Relaxed structures: CaAsP2

One point defect at a time was put into CaAsP2: P vacancy (3-fold site); Ca vacancy; As vacancy. The perfect cell has 32 atoms. Its lattice was held, and the atoms relaxed.

CaAsP2 (P-1), relaxed in r2SCAN:
{"group": "P-1", "cell": {"a": 5.667, "b": 5.748, "c": 5.797, "alpha": 69.39, "beta": 79.86, "gamma": 75.64}, "sites": [["As", "2i", 0.3597, 0.6881, 0.8884], ["Ca", "2i", 0.1826, 0.139, 0.1477], ["P", "2i", 0.0971, 0.3021, 0.5974], ["P", "2i", 0.4882, 0.3043, 0.513]]}

CaAsP2 (P-1), relaxed in PBEsol:
{"group": "P-1", "cell": {"a": 5.594, "b": 5.623, "c": 5.716, "alpha": 79.47, "beta": 70.19, "gamma": 75.04}, "sites": [["As", "2i", 0.3047, 0.6435, 0.1076], ["Ca", "2i", 0.1451, 0.1799, 0.1532], ["P", "2i", 0.296, 0.4916, 0.5179], ["P", "2i", 0.3005, 0.0941, 0.6096]]}

A neutral P vacancy (3-fold site) in CaAsP2 (P-1), 32-atom cell, relaxed in r2SCAN:
31
Lattice="-6.7273 -1.825 -5.3576 6.0533 3.6936 -5.4403 3.1591 -7.4327 -5.4109" pbc="T T T"
P -0.16 -6.391 -13.487
Ca 2.115 -4.703 -11.624
As 0.828 -0.12 -11.492
As -0.675 -5.655 -11.308
As 2.1 -1.803 -10.263
Ca -0.725 -2.659 -10.016
Ca 4.958 -2.709 -10.049
Ca -2.156 -7.949 -9.762
As 0.63 -6.789 -9.558
P 4.407 0.948 -8.745
P -2.789 -4.792 -8.635
P 3.186 -4.622 -8.609
P -1.213 0.89 -8.596
P 1.023 -4.704 -8.484
P 2.278 1.104 -8.246
P 7.2 -1.117 -8.135
P 1.618 -1.027 -8.057
P -3.97 -1.088 -7.963
P 5.087 -0.893 -7.675
P 3.801 -6.457 -7.505
P -0.5 -0.919 -7.514
P -2.188 -6.406 -7.344
As 0.461 -4.073 -6.308
Ca -2.375 -3.141 -6.309
Ca 3.186 -2.865 -6.249
Ca 4.738 2.599 -6.204
As 1.891 1.841 -6.067
As 1.692 -5.585 -4.861
As 3.106 0.082 -4.827
Ca 0.241 -0.663 -4.544
P 1.773 -2.693 -2.908

A neutral P vacancy (3-fold site) in CaAsP2 (P-1), 32-atom cell, relaxed in PBEsol:
31
Lattice="-6.6909 -1.7566 -5.3097 6.0052 3.6324 -5.3986 3.1045 -7.1725 -5.3092" pbc="T T T"
P -0.22 -6.074 -13.359
Ca 2.063 -4.561 -11.507
As 0.808 0.009 -11.341
As -0.703 -5.396 -11.138
As 2.087 -1.743 -10.198
Ca -0.743 -2.471 -9.876
Ca 4.91 -2.5 -9.893
Ca -2.19 -7.683 -9.633
As 0.555 -6.593 -9.369
P 4.369 0.96 -8.704
P -2.791 -4.59 -8.577
P 3.129 -4.428 -8.57
P -1.218 0.897 -8.603
P 0.958 -4.463 -8.369
P 2.234 1.134 -8.204
P 7.162 -1.047 -7.978
P -3.953 -1.042 -7.889
P 1.595 -1.005 -7.948
P 5.039 -0.802 -7.509
P 3.725 -6.201 -7.359
P -0.527 -0.84 -7.396
P -2.21 -6.149 -7.2
Ca -2.374 -3.011 -6.254
As 0.436 -3.85 -6.167
Ca 3.165 -2.783 -6.18
Ca 4.679 2.539 -6.214
As 1.849 1.87 -6.013
As 1.679 -5.412 -4.773
As 3.066 0.073 -4.813
Ca 0.229 -0.616 -4.498
P 1.734 -2.548 -2.868

A neutral Ca vacancy in CaAsP2 (P-1), 32-atom cell, relaxed in r2SCAN:
31
Lattice="-6.7273 -1.825 -5.3576 6.0533 3.6936 -5.4403 3.1591 -7.4327 -5.4109" pbc="T T T"
P 0.602 -2.946 -13.46
Ca 2.259 -4.775 -11.763
As -0.551 -5.601 -11.399
As 0.839 -0.072 -11.428
As 0.393 -7.41 -10.175
As 2.035 -1.794 -10.191
Ca -0.768 -2.631 -9.961
Ca 4.952 -2.64 -10
P 2.938 -4.726 -8.776
P -1.242 0.885 -8.659
P -2.693 -4.628 -8.604
P 4.464 0.852 -8.623
P 0.826 -4.508 -8.216
P 6.526 -4.549 -8.215
P 2.325 1.051 -8.219
P 0.143 -6.611 -8.012
P 1.649 -1.06 -7.994
P 3.686 -6.418 -7.564
P 5.205 -0.956 -7.569
P -1.952 -6.356 -7.479
P -0.501 -0.868 -7.515
Ca 3.267 -3.051 -6.258
Ca 4.754 2.763 -6.208
Ca -2.479 -2.851 -6.149
As 0.432 -3.806 -6.015
As 1.954 1.796 -6.035
As 1.751 -5.487 -4.844
As 3.066 0.041 -4.782
Ca 0.252 -0.773 -4.526
P 1.889 -2.69 -2.788
P 2.644 0.796 -2.606

A neutral Ca vacancy in CaAsP2 (P-1), 32-atom cell, relaxed in PBEsol:
31
Lattice="-6.6909 -1.7566 -5.3097 6.0052 3.6324 -5.3986 3.1045 -7.1725 -5.3092" pbc="T T T"
P 0.579 -2.796 -13.275
Ca 2.191 -4.601 -11.619
As 0.825 0.079 -11.28
As -0.594 -5.32 -11.234
As 0.322 -7.188 -10.055
As 2.004 -1.717 -10.109
Ca 4.896 -2.453 -9.87
Ca -0.789 -2.451 -9.827
P 2.896 -4.552 -8.7
P -2.702 -4.447 -8.565
P -1.238 0.907 -8.643
P 4.407 0.888 -8.603
P 2.258 1.117 -8.183
P 0.781 -4.296 -8.126
P 6.434 -4.308 -8.122
P 0.117 -6.407 -7.873
P -4.048 -0.992 -7.857
P 1.633 -1.012 -7.886
P 3.629 -6.152 -7.354
P 5.136 -0.852 -7.433
P -0.52 -0.787 -7.39
P -1.99 -6.128 -7.344
Ca 3.234 -2.936 -6.204
Ca 4.692 2.649 -6.197
Ca -2.436 -2.803 -6.131
As 1.91 1.827 -5.964
As 0.43 -3.628 -5.898
As 1.76 -5.342 -4.763
As 3.026 0.031 -4.752
Ca 0.219 -0.665 -4.45
P 1.843 -2.534 -2.76

A neutral As vacancy in CaAsP2 (P-1), 32-atom cell, relaxed in r2SCAN:
31
Lattice="-6.7273 -1.825 -5.3576 6.0533 3.6936 -5.4403 3.1591 -7.4327 -5.4109" pbc="T T T"
P -0.166 -6.371 -13.576
Ca 2.129 -4.73 -11.591
As -0.675 -5.62 -11.43
As 0.817 -0.066 -11.442
As 0.509 -7.359 -10.207
As 2.055 -1.791 -10.229
Ca -0.743 -2.677 -9.968
Ca 4.926 -2.683 -9.927
Ca -2.334 -8.156 -9.843
P 3.042 -4.773 -8.759
P 4.47 0.858 -8.7
P -2.672 -4.634 -8.627
P -1.187 0.893 -8.559
P 0.979 -4.471 -8.176
P 7.312 -1.119 -8.166
P 2.324 1.001 -8.226
P 0.24 -6.556 -8.018
P -3.993 -1.062 -8.014
P 1.642 -1.126 -8.035
P 5.211 -0.921 -7.556
P 3.795 -6.455 -7.499
P -1.871 -6.377 -7.457
P -0.466 -0.96 -7.496
Ca 3.095 -3.092 -6.252
Ca -2.438 -2.903 -6.222
Ca 4.669 2.709 -6.194
As 1.879 1.763 -6.069
As 1.53 -5.336 -4.984
As 3.108 0.049 -4.84
Ca 0.255 -0.628 -4.482
P 1.911 -2.683 -2.815

A neutral As vacancy in CaAsP2 (P-1), 32-atom cell, relaxed in PBEsol:
31
Lattice="-6.6909 -1.7566 -5.3097 6.0052 3.6324 -5.3986 3.1045 -7.1725 -5.3092" pbc="T T T"
Ca 2.072 -4.567 -11.453
As -0.726 -5.345 -11.271
As 0.811 0.07 -11.323
As 0.457 -7.119 -10.081
As 2.014 -1.714 -10.144
Ca -0.764 -2.49 -9.829
Ca 4.841 -2.491 -9.771
Ca -2.376 -7.801 -9.68
P 3.001 -4.592 -8.68
P 4.43 0.888 -8.661
P -2.677 -4.484 -8.598
P -1.189 0.913 -8.545
P 2.277 1.071 -8.185
P 6.466 -4.318 -8.128
P 0.945 -4.235 -8.061
P 7.245 -1.076 -8.054
P 0.229 -6.334 -7.87
P 1.621 -1.062 -7.935
P -3.959 -1.04 -7.912
P -0.486 -0.866 -7.367
P 5.151 -0.819 -7.402
P 3.739 -6.197 -7.308
P -1.887 -6.13 -7.292
Ca 3.044 -2.966 -6.195
Ca -2.377 -2.864 -6.186
Ca 4.631 2.634 -6.163
As 1.841 1.799 -6.004
As 1.461 -5.165 -4.953
As 3.068 0.036 -4.818
Ca 0.236 -0.558 -4.401
P 1.87 -2.568 -2.799
